Relaxed point defects in LiSc4Zn3 (I4/mmm)

Each is one defect in a periodic cell, named by the atoms that it adds and removes. Nearby atoms may have rearranged, and its site needn't be the most stable one. Unless it was free, the lattice is the bulk crystal's, which may come from another functional.

One Li vacancy (Li5Sc24Zn18), relaxed in r2SCAN:
47
Lattice="7.1036 2.3679 6.7331 2.3679 -7.1036 -6.7331 2.3679 7.1036 -6.7331" pbc="T T T"
Zn 4.741 -0.004 -10.052
Sc 4.733 -2.387 -8.443
Sc 7.127 0.003 -8.44
Sc 4.735 2.384 -8.444
Zn 4.738 -0.001 -6.776
Li 2.37 -2.396 -6.731
Zn 9.425 -0.05 -6.724
Li 7.11 2.388 -6.721
Zn 4.787 4.686 -6.74
Sc 2.386 -4.805 -5.059
Sc 9.544 2.365 -5.057
Sc 2.372 4.805 -5.07
Sc 4.667 7.104 -5.07
Sc 4.733 -2.371 -5.017
Sc 2.387 0.002 -5.027
Sc 7.089 -0.002 -5.013
Sc 4.73 2.371 -5.023
Sc 7.098 4.741 -5.02
Zn 7.137 2.369 -3.455
Zn 2.357 -2.381 -3.418
Zn 7.116 -2.383 -3.411
Zn 2.36 2.387 -3.423
Zn 7.078 7.118 -3.432
Zn 4.761 -4.75 -3.301
Zn 4.702 -0.002 -3.278
Zn 9.479 -0.019 -3.31
Zn 9.482 4.749 -3.315
Zn 4.723 4.751 -3.322
Sc 7.172 -4.736 -1.663
Sc 4.742 -2.373 -1.713
Sc 9.467 -2.438 -1.663
Sc 2.295 0.002 -1.676
Sc 7.109 -0.003 -1.71
Sc 4.75 2.37 -1.72
Sc 9.453 2.366 -1.706
Sc 7.106 4.739 -1.716
Sc 9.454 7.173 -1.674
Zn 7.053 -2.318 0.007
Li 4.73 -0.02 -0.012
Zn 2.414 2.418 -0.009
Zn 7.102 2.368 0.043
Li 4.736 4.736 0
Li 9.47 4.764 -0.002
Sc 7.104 -0.016 1.711
Sc 4.712 2.365 1.707
Sc 7.107 4.755 1.71
Zn 7.098 2.371 3.319

One Sc vacancy (Li6Sc23Zn18), relaxed in r2SCAN:
47
Lattice="7.1036 2.3679 6.7331 2.3679 -7.1036 -6.7331 2.3679 7.1036 -6.7331" pbc="T T T"
Zn 4.743 0.028 -10.147
Sc 7.143 -0.002 -8.46
Sc 4.745 2.357 -8.476
Sc 4.68 -2.352 -8.426
Zn 4.765 4.734 -6.787
Li 2.37 -6.931 -6.658
Li 7.076 -2.389 -6.732
Zn 4.787 0.045 -6.747
Zn 9.467 0.017 -6.682
Li 2.391 2.356 -6.741
Li 7.111 2.375 -6.729
Sc 4.625 -2.405 -5.077
Sc 2.391 -0.035 -5.054
Li 2.382 -4.694 -5.009
Sc 7.077 -0.004 -5.03
Sc 4.732 2.369 -5.02
Sc 9.478 2.414 -5.001
Sc 7.086 4.743 -5.014
Sc 2.4 4.756 -5.034
Sc 4.743 7.131 -5.016
Zn 7.087 -2.353 -3.462
Zn 7.178 7.101 -3.459
Zn 9.472 -0.001 -3.414
Zn 2.355 2.369 -3.427
Zn 7.102 2.359 -3.41
Zn 4.723 -4.716 -3.338
Zn 2.38 -2.382 -3.29
Zn 4.768 -0.005 -3.309
Zn 4.719 4.729 -3.277
Zn 9.486 4.749 -3.307
Sc 7.11 -4.731 -1.722
Sc 4.788 -2.355 -1.704
Sc 9.458 -2.276 -1.658
Sc 2.379 0.015 -1.709
Sc 7.165 0.015 -1.685
Sc 9.473 2.292 -1.655
Sc 4.733 2.369 -1.713
Sc 7.12 4.736 -1.703
Sc 9.455 7.153 -1.682
Zn 7.049 -2.425 0.014
Li 4.768 0.02 0.022
Zn 2.443 2.317 -0.004
Zn 7.066 2.411 0.009
Sc 7.246 -0.046 1.67
Sc 4.757 2.367 1.712
Sc 7.115 4.737 1.7
Zn 7.119 2.409 3.413

One Zn vacancy (Li6Sc24Zn17), relaxed in r2SCAN:
47
Lattice="7.1036 2.3679 6.7331 2.3679 -7.1036 -6.7331 2.3679 7.1036 -6.7331" pbc="T T T"
Sc 4.74 -2.344 -8.481
Sc 7.083 -0.001 -8.481
Sc 4.744 2.345 -8.473
Zn 4.732 -4.73 -6.727
Li 2.381 -2.371 -6.737
Li 7.088 -2.355 -6.739
Zn 4.738 -0.001 -6.692
Zn 9.462 0.008 -6.731
Li 2.379 2.369 -6.734
Li 7.106 2.355 -6.731
Zn 4.733 4.73 -6.729
Sc 2.363 -4.772 -4.989
Sc 4.735 -2.375 -5.019
Sc 2.354 -0.001 -5.015
Sc 7.113 0.004 -5.016
Sc 4.732 2.374 -5.021
Sc 9.5 2.371 -4.986
Sc 7.11 4.73 -5.029
Sc 2.358 4.772 -4.993
Sc 4.704 7.103 -4.993
Zn 2.369 -2.376 -3.416
Zn 7.105 -2.369 -3.41
Zn 4.736 0.002 -3.353
Zn 2.367 2.376 -3.418
Zn 7.095 2.381 -3.407
Zn 7.114 7.092 -3.423
Zn 4.757 -4.714 -3.325
Zn 9.45 -0.022 -3.314
Zn 4.761 4.713 -3.324
Zn 9.447 4.76 -3.311
Sc 7.094 -4.742 -1.705
Sc 4.733 -2.362 -1.708
Sc 9.477 -2.363 -1.705
Sc 2.379 0 -1.719
Sc 7.09 0 -1.707
Sc 4.726 2.363 -1.709
Sc 9.495 2.368 -1.738
Sc 7.1 4.742 -1.699
Sc 9.476 7.1 -1.706
Zn 7.11 -2.375 0.001
Li 4.718 0 0.032
Zn 7.118 2.368 -0.027
Sc 7.114 0.002 1.708
Sc 4.753 2.369 1.713
Sc 7.103 4.731 1.713
Zn 7.102 2.366 3.455
Li 7.104 2.371 6.635
